Relaxed crystal structures

NbCo2 (Fd-3m), relaxed in PBE:
{"group": "Fd-3m", "origin": 2, "cell": {"a": 6.727}, "sites": [["Nb", "8a", 0.125, 0.125, 0.125], ["Co", "16d", 0.5, 0.5, 0.5]]}

LuFe2 (Fd-3m), relaxed in PBE:
{"group": "Fd-3m", "origin": 2, "cell": {"a": 7.141}, "sites": [["Lu", "8a", 0.125, 0.125, 0.125], ["Fe", "16d", 0.5, 0.5, 0.5]]}

TiFe2 (Fd-3m), relaxed in PBE:
{"group": "Fd-3m", "origin": 2, "cell": {"a": 6.75}, "sites": [["Ti", "8a", 0.125, 0.125, 0.125], ["Fe", "16d", 0.5, 0.5, 0.5]]}
